Relaxed surfaces of YP (Fm-3m)

Miller indices refer to the conventional cell with roughly a = 5.7 Å. A slab's termination, or an adsorbate's site, needn't be the most stable one. Unless it was free, the lattice is the bulk crystal's, which may come from another functional.

A (100) slab (6 P and 6 Y atoms), relaxed in r2SCAN:
12
Lattice="4.0184 0 0 0 4.0184 0 0 0 29.5073" pbc="T T F"
P 2.009 2.009 7.615
Y 0 0 7.745
P 0 0 10.5
Y 2.009 2.009 10.484
Y 0 0 13.339
P 2.009 2.009 13.327
P 0 0 16.18
Y 2.009 2.009 16.169
Y 0 0 19.023
P 2.009 2.009 19.007
Y 2.009 2.009 21.762
P 0 0 21.893
